Relaxed point defects in La2Zr2O5SSe (I4mm)

Each is one defect in a periodic cell, named by the atoms that it adds and removes. Nearby atoms may have rearranged, and its site needn't be the most stable one. Unless it was free, the lattice is the bulk crystal's, which may come from another functional.

N in place of one O atom (La18NO44S9Se9Zr18, charge -1), relaxed in r2SCAN:
99
Lattice="12.1803 0 0 0 12.1803 0 6.0902 6.0902 12.2981" pbc="T T T"
O 4.062 4.063 0.022
O 8.119 4.063 0.022
O 12.181 4.055 0.047
O 4.062 8.119 0.021
O 8.118 8.119 0.021
O 12.181 8.117 0.021
O 4.061 12.174 0.021
O 8.117 12.174 0.021
O 12.181 12.178 0.047
Zr 4.056 4.06 1.983
Zr 8.121 4.06 1.983
Zr 12.179 4.059 1.987
Zr 4.057 8.12 1.984
Zr 8.12 8.12 1.984
Zr 12.179 8.12 1.98
Zr 4.055 12.18 1.982
Zr 8.121 12.181 1.983
Zr 12.179 12.181 1.987
O 4.058 2.03 2.497
O 8.119 2.03 2.497
O 12.179 2.029 2.523
O 2.03 4.06 2.51
O 6.089 4.059 2.499
O 10.148 4.06 2.509
O 4.057 6.089 2.497
O 8.121 6.089 2.497
O 12.179 6.093 2.514
O 2.027 8.12 2.502
O 6.089 8.12 2.491
O 10.151 8.12 2.5
O 12.18 10.146 2.514
O 4.056 10.151 2.496
O 8.121 10.151 2.497
O 2.03 12.18 2.51
O 6.088 12.18 2.498
O 10.148 12.18 2.509
La 6.089 6.089 4.129
La 10.152 6.091 4.137
La 14.208 6.09 4.137
La 10.151 10.149 4.136
La 14.208 10.15 4.138
La 6.088 10.152 4.127
La 6.088 14.208 4.127
La 10.15 14.209 4.136
La 14.207 14.208 4.137
S 4.059 8.12 4.946
S 8.119 8.119 4.945
S 4.056 4.057 4.954
S 8.122 4.057 4.954
S 12.179 4.059 4.979
S 12.18 8.12 4.973
S 4.056 12.181 4.955
S 8.122 12.182 4.955
S 12.179 12.178 4.979
Se 6.088 6.07 7.196
Se 10.141 6.095 7.237
Se 14.215 6.093 7.236
Se 10.144 10.146 7.238
Se 14.214 10.146 7.238
Se 6.09 10.167 7.195
Se 6.088 14.209 7.21
Se 10.142 14.209 7.235
Se 14.215 14.212 7.235
La 4.075 4.064 8.208
La 8.101 4.064 8.207
La 12.18 4.064 8.188
La 4.105 8.12 8.236
La 8.075 8.119 8.236
La 12.182 8.118 8.193
La 4.076 12.175 8.205
La 8.104 12.176 8.207
La 12.181 12.177 8.187
O 8.136 6.042 9.822
O 16.223 6.042 9.822
O 12.18 6.092 9.813
N 6.09 8.119 9.792
O 10.149 8.119 9.839
O 14.212 8.119 9.838
O 12.18 10.146 9.813
O 8.136 10.197 9.823
O 16.224 10.195 9.822
O 6.089 12.203 9.78
O 10.171 12.184 9.822
O 14.191 12.184 9.822
O 8.128 14.209 9.826
O 12.18 14.209 9.813
O 16.231 14.209 9.826
O 6.089 16.215 9.782
O 10.17 16.234 9.822
O 14.189 16.234 9.823
Zr 6.089 6.145 10.382
Zr 10.147 6.085 10.371
Zr 14.212 6.085 10.371
Zr 6.09 10.091 10.382
Zr 10.148 10.153 10.372
Zr 14.212 10.153 10.371
Zr 6.09 14.208 10.366
Zr 10.154 14.209 10.372
Zr 14.205 14.209 10.371

N in place of one O atom (La18NO44S9Se9Zr18, charge +1), relaxed in r2SCAN:
99
Lattice="12.1803 0 0 0 12.1803 0 6.0902 6.0902 12.2981" pbc="T T T"
O 4.051 4.042 0.028
O 8.13 4.04 0.028
O 4.051 8.129 0.017
O 8.134 8.13 0.018
O 12.182 8.141 0.023
O 12.182 3.902 0.131
Zr 12.181 12.043 1.888
Zr 4.067 12.156 1.941
Zr 8.115 12.155 1.942
Zr 4.073 4.052 1.978
Zr 8.105 4.052 1.979
Zr 4.07 8.094 1.969
Zr 8.111 8.095 1.97
Zr 12.181 8.071 1.977
Zr 12.179 4.021 2.114
O 2.066 12.014 2.388
O 10.117 12.015 2.389
O 4.087 2.014 2.512
O 8.094 2.013 2.513
O 2.035 3.981 2.537
O 10.144 3.981 2.538
O 6.089 4.054 2.498
O 12.178 6.011 2.458
O 4.041 6.065 2.506
O 8.138 6.065 2.505
O 2.033 8.089 2.496
O 6.09 8.063 2.495
O 10.149 8.09 2.496
O 4.096 10.113 2.493
O 8.087 10.114 2.494
O 12.182 10.077 2.515
O 6.091 12.15 2.504
N 12.18 1.611 3.102
La 6.09 6.102 4.136
La 2.082 10.129 4.05
La 6.092 10.142 4.116
La 10.109 10.13 4.05
La 6.09 14.175 4.116
La 2.213 2.112 4.212
La 9.965 2.111 4.215
La 10.131 6.099 4.162
La 14.223 6.098 4.16
S 12.18 12.648 4.498
S 12.183 8.124 4.939
S 4.117 4.108 5.005
S 8.061 4.108 5.004
S 12.179 4.122 4.985
S 4.054 8.128 4.968
S 8.127 8.129 4.967
S 4.065 12.155 4.961
S 8.118 12.156 4.962
Se 6.089 6.128 7.237
Se 10.144 6.115 7.225
Se 14.213 6.113 7.225
Se 6.089 10.183 7.218
Se 10.209 10.24 7.171
Se 14.159 10.239 7.172
Se 6.089 14.203 7.239
Se 10.165 14.199 7.26
Se 14.197 14.201 7.258
La 4.067 4.079 8.183
La 8.114 4.079 8.183
La 12.179 4.085 8.177
La 4.056 8.166 8.162
La 8.126 8.166 8.16
La 12.177 8.154 8.159
La 4.07 12.185 8.217
La 8.115 12.186 8.214
La 12.181 12.209 8.367
O 8.126 6.123 9.784
O 12.181 6.117 9.78
O 16.236 6.125 9.784
O 6.092 8.165 9.792
O 10.152 8.154 9.777
O 14.209 8.154 9.775
O 8.114 10.164 9.836
O 12.181 10.175 9.85
O 16.249 10.163 9.838
O 8.116 14.227 9.819
O 16.247 14.226 9.819
O 6.091 16.258 9.81
O 10.145 16.264 9.806
O 14.216 16.264 9.807
O 6.092 12.174 9.88
O 10.15 12.194 9.86
O 14.214 12.193 9.859
O 12.182 14.232 9.856
Zr 6.091 6.128 10.312
Zr 10.153 6.118 10.339
Zr 14.21 6.117 10.34
Zr 10.14 10.154 10.389
Zr 14.222 10.154 10.389
Zr 6.092 14.225 10.375
Zr 10.137 14.246 10.378
Zr 14.226 14.246 10.378
Zr 6.092 10.141 10.46
O 6.09 6.205 12.246
O 10.181 6.111 12.28
O 14.181 6.11 12.281

N in place of one O atom (La18NO44S9Se9Zr18, atomic moments summing to 0.5 μB), loosely relaxed in r2SCAN:
99
Lattice="12.1803 0 0 0 12.1803 0 6.0902 6.0902 12.2981" pbc="T T T"
O 4.029 4.062 0.03
O 8.105 4.056 0.046
O 4.029 8.116 0.029
O 8.105 8.123 0.046
O 8.097 12.18 0.03
O 12.187 4.066 0.059
O 12.186 8.113 0.059
N 0.712 12.178 0.091
O 1.791 12.179 1.047
Zr 3.946 12.181 1.882
Zr 4.005 4.056 1.991
Zr 8.073 4.054 2.007
Zr 12.148 4.062 2.019
Zr 4.005 8.126 1.991
Zr 8.073 8.128 2.007
Zr 12.148 8.12 2.019
Zr 8.051 12.181 1.985
Zr 12.182 12.182 2.118
O 3.903 2.005 2.48
O 8.06 2.025 2.517
O 6.032 4.027 2.505
O 10.111 4.042 2.525
O 4.031 6.091 2.51
O 8.062 6.091 2.518
O 12.117 6.091 2.541
O 10.111 8.141 2.526
O 6.032 8.154 2.504
O 3.903 10.176 2.479
O 8.059 10.157 2.516
O 5.986 12.181 2.471
O 10.096 12.181 2.473
O 12.189 2.041 2.58
O 1.987 4.108 2.555
O 1.987 8.075 2.554
O 12.189 10.141 2.58
La 6.049 6.09 4.144
La 6.016 10.174 4.112
La 10.098 10.151 4.142
La 6.015 14.186 4.111
La 10.098 14.211 4.143
La 14.174 2.116 4.246
La 10.103 6.092 4.152
La 14.182 6.091 4.157
La 14.172 10.066 4.246
S 3.945 12.179 4.902
S 12.186 12.181 4.943
S 8.074 4.05 4.971
S 4.052 4.063 4.985
S 12.135 4.08 5.019
S 4.052 8.117 4.983
S 8.074 8.13 4.97
S 12.136 8.1 5.019
S 8.068 12.181 4.955
Se 10.156 6.09 7.226
Se 6.081 10.158 7.235
Se 10.161 10.164 7.233
Se 6.081 14.203 7.235
Se 10.163 14.196 7.234
Se 6.094 6.089 7.254
Se 14.268 6.091 7.265
Se 14.241 10.15 7.288
Se 14.239 14.21 7.288
La 8.132 4.055 8.188
La 12.201 4.063 8.188
La 8.132 8.126 8.188
La 12.2 8.118 8.188
La 4.084 12.18 8.246
La 8.123 12.179 8.206
La 12.193 12.179 8.228
La 4.108 8.11 8.276
La 4.107 16.251 8.276
O 8.178 6.09 9.765
O 12.221 6.09 9.757
O 6.14 8.134 9.85
O 10.178 8.128 9.812
O 14.235 8.121 9.847
O 8.14 10.164 9.825
O 12.197 10.156 9.837
O 6.111 12.18 9.843
O 10.177 12.179 9.829
O 8.14 14.196 9.824
O 12.197 14.203 9.836
O 6.14 16.225 9.849
O 10.179 16.231 9.811
O 14.235 16.238 9.848
O 16.296 6.09 9.946
O 16.266 10.149 9.869
O 14.231 12.179 9.853
O 16.265 14.21 9.869
Zr 10.219 6.089 10.35
Zr 14.252 6.089 10.39
Zr 6.119 10.147 10.412
Zr 10.163 10.147 10.383
Zr 14.222 10.146 10.4
Zr 6.119 14.212 10.412
Zr 10.163 14.212 10.382
Zr 14.222 14.213 10.401
Zr 6.239 6.09 10.471
O 10.445 6.09 12.26
